Relaxed structures from a DFT study of an O vacancy near the interface of amorphous Al2O3 on ZnO(11-20)

They can include metastable forms and reference structures, such as a clean host or a free molecule. Learned potentials proposed many of the starting structures, and made any amorphous part.

A reaction's end (Al50HO138Zn64, charge +1), relaxed in HSE06:
253
Lattice="11.2082 0 0 0 10.4233 0 0 0 24.4161" pbc="T T T"
Zn 7.548 2.701 0.251
O 3.949 7.167 0.503
O 9.645 1.751 0.572
Zn 3.836 5.162 0.615
O 7.554 10.048 0.602
Zn 9.545 10.213 0.584
O 1.861 4.639 0.746
O 7.564 4.598 0.722
O 3.776 2.089 0.834
Zn 1.853 2.628 0.775
O 9.469 7.298 0.823
Zn 2.002 7.926 0.775
Zn 7.625 7.934 0.822
O 2.003 9.823 0.805
Zn 3.748 0.081 0.919
Zn 9.313 5.262 0.917
O 6.706 2.078 2.221
Zn 6.718 0.127 2.311
Zn 10.331 2.527 2.251
O 4.724 4.65 2.291
Zn 6.638 5.192 2.265
Zn 4.826 7.804 2.259
O 4.866 9.794 2.33
O 10.376 9.779 2.338
Zn 1.027 10.409 2.341
O 1.025 1.976 2.374
Zn 4.867 2.681 2.393
O 10.397 4.528 2.365
O 1.117 7.184 2.421
O 6.681 7.197 2.356
Zn 10.471 7.822 2.423
Zn 1.026 5.229 2.465
O 9.461 1.959 3.927
Zn 7.598 2.613 3.877
O 7.575 4.588 3.942
O 3.903 7.201 3.909
O 7.602 9.784 3.916
Zn 3.893 10.4 3.945
O 3.891 1.965 3.95
Zn 2.011 2.568 3.968
O 2.011 4.551 4.004
Zn 3.864 5.223 3.958
Zn 9.449 5.163 3.991
O 9.481 7.147 3.993
Zn 2.037 7.831 4.016
Zn 7.611 7.795 3.974
O 2.016 9.803 3.977
Zn 9.468 10.403 3.956
O 6.697 1.945 5.545
Zn 10.408 2.555 5.542
O 4.834 9.758 5.544
O 1.071 1.939 5.586
Zn 4.829 2.577 5.566
O 10.414 4.535 5.598
O 4.803 4.558 5.568
Zn 1.072 5.168 5.618
Zn 6.676 5.176 5.566
O 1.089 7.148 5.616
O 6.693 7.158 5.609
Zn 4.825 7.781 5.559
Zn 10.423 7.767 5.597
O 10.406 9.75 5.583
Zn 1.065 10.383 5.583
Zn 6.701 10.384 5.556
Zn 3.874 10.375 7.134
O 3.895 1.935 7.188
O 9.496 1.91 7.188
Zn 7.628 2.535 7.168
Zn 2.023 2.554 7.181
O 2.018 4.531 7.231
O 7.614 4.517 7.183
Zn 9.49 5.127 7.227
Zn 3.89 5.15 7.207
O 3.905 7.13 7.191
O 9.497 7.111 7.221
Zn 7.634 7.746 7.221
Zn 2.035 7.751 7.226
O 2.013 9.732 7.19
O 7.64 9.727 7.193
Zn 9.508 10.355 7.223
O 4.84 9.728 8.7
O 6.731 1.836 8.825
O 1.103 1.905 8.817
Zn 4.867 2.51 8.792
Zn 10.433 2.504 8.796
O 4.839 4.489 8.822
Zn 6.693 5.155 8.788
Zn 10.444 7.726 8.812
Zn 4.833 7.761 8.816
Zn 1.107 10.345 8.813
Zn 6.682 10.301 8.79
O 10.426 4.484 8.857
Zn 1.088 5.121 8.855
O 1.101 7.106 8.866
O 6.725 7.148 8.902
O 10.443 9.707 8.86
H 7.872 9.582 10.176
O 7.644 4.452 10.347
O 9.502 1.768 10.416
O 3.975 1.904 10.448
Zn 2.114 2.534 10.357
Zn 7.653 2.478 10.415
O 3.922 7.032 10.402
O 9.516 7.095 10.445
Zn 2.103 7.731 10.419
O 2.073 9.7 10.395
Zn 3.958 10.324 10.403
O 2.02 4.512 10.483
Zn 3.909 5.075 10.451
Zn 9.504 5.088 10.492
Zn 7.641 7.751 10.515
Zn 9.548 10.217 10.532
O 5.282 9.448 11.457
Zn 10.534 2.381 11.939
O 1.213 1.801 12.002
Zn 6.796 5.052 12.027
Zn 4.886 7.684 12.024
O 6.773 1.815 12.132
Zn 4.861 2.463 12.129
O 10.532 4.35 12.072
O 4.898 4.493 12.132
Zn 10.48 7.627 12.07
Zn 1.223 10.222 12.098
Zn 1.148 5.15 12.192
O 1.239 7.2 12.234
O 10.516 9.618 12.192
O 6.793 7.026 12.251
Zn 6.481 10.274 12.597
O 8.052 4.139 13.138
O 9.291 6.525 13.244
O 8.065 9.277 13.161
O 2.75 9.448 13.21
O 2.469 4.221 13.343
O 9.336 1.535 13.43
O 3.595 1.673 13.439
Al 2.057 2.506 13.425
O 3.786 6.792 13.41
Al 7.796 2.469 13.464
Al 4.008 5.035 13.645
Al 7.902 7.558 13.573
Al 2.337 7.782 13.554
Al 9.706 4.827 13.654
Al 9.604 9.974 13.892
Al 3.726 0.106 14.218
O 0.651 2.864 14.384
O 0.25 5.532 14.354
O 5.451 10.189 14.413
O 11.158 0.285 14.602
Al 10.439 1.97 14.847
O 9.975 8.385 14.818
O 6.832 2.038 14.857
O 4.906 4.188 14.889
O 9.559 3.689 15.067
Al 11.161 7.074 15.118
O 1.392 8.138 15.063
O 7.544 7.374 15.323
Al 6.79 0.33 15.431
Al 1.308 4.328 15.366
O 8.549 10.397 15.511
O 2.61 0.286 15.664
O 2.784 5.548 15.678
Al 1.012 9.843 15.7
Al 6.173 3.257 15.972
O 2.455 3.028 16.07
Al 3.791 4.145 16.32
O 6.87 4.899 16.263
O 4.992 7.741 16.337
Al 9.007 7.853 16.258
Al 6.345 6.579 16.427
O 10.156 1.827 16.599
O 10.32 6.703 16.616
Al 9.956 3.583 16.796
O 4.703 2.66 16.941
O 0.316 4.413 16.871
Al 3.184 1.572 16.961
Al 3.457 6.738 16.984
O 6.325 0.101 17.086
Al 9.467 0.207 17.09
O 11.144 9.766 17.193
O 7.302 2.786 17.361
O 4.541 5.372 17.501
O 1.743 6.814 17.712
O 8.749 8.832 17.677
Al 5.027 9.124 17.679
O 3.921 0.065 17.867
Al 7.428 4.617 17.931
Al 0.177 5.927 17.977
O 7.22 6.63 17.998
O 9.192 4.469 18.147
Al 7.036 1.303 18.243
O 3.881 7.888 18.416
O 2.15 1.588 18.491
O 8.684 0.762 18.612
O 2.801 4.152 18.925
Al 7.621 8.126 18.874
Al 11.117 9.045 18.853
Al 1.332 3.07 19.14
Al 4.514 4.527 19.084
O 10.696 7.325 19.114
Al 2.357 7.643 19.146
Al 2.838 0.129 19.237
O 6.271 4.2 19.244
O 6.162 9.124 19.15
O 1.643 9.237 19.3
O 10.87 2.41 19.351
O 0.394 4.766 19.392
Al 9.979 3.973 19.737
O 6.301 1.499 19.924
Al 9.7 1.284 20.085
O 10.4 9.97 20.172
O 8.656 2.799 20.296
Al 6.99 3.16 20.526
O 2.188 6.642 20.492
O 8.174 7.757 20.491
Al 5.75 10.279 20.461
Al 9.813 6.98 20.645
Al 2.347 4.813 20.71
O 3.946 10.306 20.662
O 4.208 4.75 20.82
O 1.754 3.063 20.908
O 9.489 5.253 20.894
O 6.897 4.395 21.811
O 11.049 7.668 21.754
O 6.664 9.664 21.837
Al 10.889 9.931 21.943
O 1.4 0.158 22.003
O 10.15 1.18 21.954
Al 5.311 5.089 22.131
O 5.477 6.848 22.143
Al 1.615 7.119 22.141
Al 7.115 7.796 22.112
Al 1.654 1.957 22.215
Al 3.156 10.115 22.341
O 1.844 5.302 22.385
Al 8.678 4.956 22.493
O 2.953 8.281 22.523
O 3.314 1.572 22.714
O 8.498 6.803 22.763
O 8.813 3.318 23.091
Al 10.126 2.265 23.362
Al 4.592 7.927 23.401
O 10.165 9.242 23.427
O 0.681 2.711 23.512
O 4.646 4.166 23.51
Al 10.225 7.388 23.545
O 6.135 1.573 23.634
O 10.317 5.343 23.586
O 4.531 9.811 23.569
Al 6.372 10.163 23.609
Al 4.564 2.391 23.671
Al 0.854 5.151 23.788
O 6.403 8.252 23.795
O 0.876 7.028 23.904

A reaction's end (Al50HO138Zn64, charge +1), relaxed in HSE06:
253
Lattice="11.2082 0 0 0 10.4233 0 0 0 24.4161" pbc="T T T"
Zn 7.549 2.706 0.251
O 3.948 7.173 0.5
O 9.648 1.76 0.567
Zn 3.835 5.168 0.615
O 7.558 10.056 0.594
Zn 9.548 10.222 0.581
O 1.863 4.643 0.744
O 7.567 4.609 0.705
O 3.78 2.094 0.833
Zn 1.858 2.634 0.773
O 9.472 7.303 0.82
Zn 2.004 7.93 0.771
Zn 7.63 7.941 0.815
O 2.005 9.829 0.792
Zn 3.749 0.087 0.923
Zn 9.316 5.27 0.921
O 6.713 2.083 2.208
Zn 10.339 2.53 2.247
Zn 6.724 0.131 2.306
O 4.731 4.652 2.284
Zn 6.644 5.194 2.256
O 6.685 7.198 2.343
Zn 4.832 7.807 2.255
O 4.873 9.797 2.324
O 10.384 9.782 2.326
Zn 1.034 10.411 2.335
O 1.031 1.977 2.368
Zn 4.874 2.684 2.391
O 10.404 4.53 2.357
O 1.123 7.186 2.416
Zn 10.479 7.826 2.417
Zn 1.032 5.232 2.465
O 3.898 1.962 3.943
O 9.469 1.957 3.917
Zn 7.606 2.611 3.869
O 7.585 4.585 3.927
O 3.911 7.198 3.901
O 7.611 9.784 3.904
Zn 3.902 10.399 3.944
Zn 9.477 10.402 3.947
Zn 2.019 2.566 3.963
O 2.021 4.548 3.996
Zn 3.873 5.221 3.954
Zn 9.457 5.161 3.987
O 9.491 7.145 3.981
Zn 2.048 7.831 4.01
Zn 7.623 7.796 3.955
O 2.026 9.801 3.966
O 6.703 1.942 5.53
Zn 10.418 2.549 5.533
Zn 4.838 7.774 5.549
O 4.843 9.75 5.536
O 1.081 1.933 5.578
Zn 4.836 2.571 5.561
O 10.427 4.529 5.586
O 4.812 4.552 5.559
Zn 1.086 5.162 5.614
Zn 6.686 5.161 5.558
O 1.108 7.142 5.61
O 6.701 7.143 5.576
Zn 10.443 7.759 5.583
O 10.426 9.741 5.56
Zn 1.084 10.377 5.582
Zn 6.707 10.383 5.55
Zn 3.908 10.364 7.142
O 3.906 1.924 7.181
O 9.5 1.896 7.167
Zn 2.037 2.544 7.173
Zn 7.63 2.514 7.164
O 2.035 4.52 7.222
O 7.625 4.5 7.173
Zn 3.907 5.143 7.203
Zn 9.498 5.113 7.217
O 3.932 7.122 7.186
O 9.514 7.098 7.201
Zn 2.064 7.746 7.215
Zn 7.652 7.74 7.167
O 2.04 9.726 7.185
O 7.644 9.719 7.171
Zn 9.512 10.339 7.193
O 4.875 9.723 8.712
O 6.733 1.807 8.813
O 1.11 1.895 8.805
Zn 4.88 2.492 8.785
Zn 10.435 2.478 8.778
O 4.858 4.475 8.815
O 10.438 4.456 8.84
Zn 1.093 5.104 8.842
Zn 6.716 5.148 8.786
O 1.134 7.088 8.85
Zn 10.487 7.712 8.783
Zn 4.867 7.755 8.811
O 10.46 9.693 8.82
Zn 1.107 10.336 8.8
O 6.758 7.132 8.858
Zn 6.756 10.253 8.857
Zn 7.824 8.062 10.189
Zn 2.107 2.523 10.348
O 7.647 4.413 10.34
O 9.495 1.733 10.391
O 3.97 1.895 10.44
Zn 7.65 2.448 10.399
Zn 3.914 5.072 10.427
O 3.941 7.026 10.392
O 9.555 7.039 10.406
Zn 2.121 7.719 10.41
O 2.051 9.686 10.396
Zn 9.336 10.17 10.382
Zn 3.934 10.311 10.377
O 2.027 4.5 10.473
Zn 9.502 5.058 10.47
O 5.195 9.444 11.51
Zn 10.516 2.343 11.909
O 1.2 1.788 11.997
Zn 6.807 5.056 11.997
Zn 4.918 7.64 12.021
Zn 10.476 7.62 12.02
Zn 4.82 2.502 12.111
O 10.54 4.321 12.064
O 4.891 4.493 12.12
Zn 1.168 10.202 12.078
O 6.754 1.839 12.154
Zn 1.151 5.141 12.173
O 1.228 7.191 12.22
H 8.181 9.234 12.178
O 10.457 9.599 12.234
O 6.726 6.959 12.386
Zn 6.24 -0.001 12.637
O 8.067 4.143 13.13
O 8.016 9.241 13.149
O 2.699 9.458 13.232
O 2.469 4.217 13.338
O 9.321 6.521 13.273
O 9.329 1.519 13.442
O 3.584 1.672 13.442
Al 2.043 2.506 13.41
O 3.754 6.788 13.414
Al 7.802 2.483 13.477
Al 2.313 7.781 13.548
Al 9.728 4.806 13.644
Al 4.008 5.039 13.629
Al 7.861 7.421 13.621
Al 9.653 9.982 13.927
Al 3.677 0.108 14.235
O 0.653 2.861 14.391
O 0.248 5.516 14.356
O 5.421 10.216 14.451
O 11.165 0.294 14.632
O 9.936 8.394 14.84
Al 10.438 1.98 14.853
O 6.822 2.056 14.863
O 4.896 4.205 14.895
O 9.555 3.68 15.068
Al 11.121 7.065 15.093
O 1.356 8.127 15.059
Al 1.303 4.325 15.377
O 7.52 7.373 15.358
Al 6.766 0.367 15.464
O 8.514 10.384 15.481
O 2.597 0.281 15.692
O 2.761 5.547 15.707
Al 1.006 9.828 15.721
Al 6.163 3.276 15.979
O 2.451 3.028 16.082
Al 3.78 4.155 16.326
O 6.87 4.908 16.271
O 4.972 7.761 16.347
Al 8.988 7.837 16.284
Al 6.301 6.572 16.461
O 10.125 1.817 16.599
O 10.304 6.692 16.61
Al 9.941 3.576 16.804
O 0.305 4.403 16.88
Al 3.177 1.581 16.976
O 4.7 2.676 16.952
Al 3.435 6.747 16.991
O 6.319 0.122 17.112
Al 9.441 0.195 17.089
O 11.124 9.761 17.201
O 7.302 2.795 17.364
O 4.556 5.396 17.496
O 1.726 6.831 17.721
O 8.724 8.843 17.677
Al 5.01 9.13 17.697
O 3.915 0.076 17.883
Al 7.427 4.624 17.94
Al 0.164 5.93 17.977
O 7.209 6.635 18.014
O 9.189 4.478 18.151
Al 7.033 1.322 18.264
O 3.869 7.891 18.428
O 2.143 1.599 18.501
O 8.677 0.765 18.617
O 2.8 4.171 18.912
Al 7.606 8.135 18.886
Al 11.109 9.05 18.863
Al 1.326 3.087 19.136
Al 4.515 4.541 19.082
O 10.677 7.331 19.113
O 6.268 4.205 19.249
Al 2.344 7.652 19.156
O 6.148 9.129 19.161
Al 2.828 0.142 19.253
O 10.865 2.421 19.349
O 1.634 9.248 19.307
O 0.389 4.776 19.397
Al 9.974 3.982 19.742
O 6.293 1.51 19.937
Al 9.697 1.293 20.086
O 10.392 9.978 20.177
O 8.649 2.805 20.291
Al 6.985 3.17 20.539
O 2.181 6.65 20.498
O 8.168 7.766 20.497
Al 5.741 10.288 20.471
Al 2.346 4.824 20.712
Al 9.804 6.986 20.651
O 3.938 10.315 20.671
O 4.205 4.761 20.816
O 1.757 3.074 20.901
O 9.48 5.259 20.898
O 6.892 4.409 21.816
O 11.046 7.669 21.754
O 6.663 9.672 21.839
Al 10.886 9.945 21.945
O 1.396 0.172 22.001
O 10.151 1.194 21.951
Al 5.304 5.1 22.133
O 5.471 6.859 22.141
Al 1.611 7.124 22.148
Al 7.111 7.804 22.116
Al 1.653 1.972 22.212
O 1.845 5.306 22.387
Al 3.148 10.124 22.351
Al 8.673 4.964 22.503
O 2.946 8.29 22.527
O 3.309 1.583 22.716
O 8.497 6.813 22.764
O 8.806 3.32 23.082
Al 10.126 2.278 23.359
Al 4.588 7.936 23.402
O 10.168 9.249 23.424
O 0.679 2.732 23.506
O 4.641 4.173 23.507
Al 10.226 7.395 23.544
O 6.134 1.58 23.627
O 10.313 5.345 23.583
O 4.529 9.819 23.568
Al 6.37 10.172 23.609
Al 4.564 2.398 23.67
Al 0.851 5.147 23.787
O 6.399 8.26 23.796
O 0.872 7.028 23.906
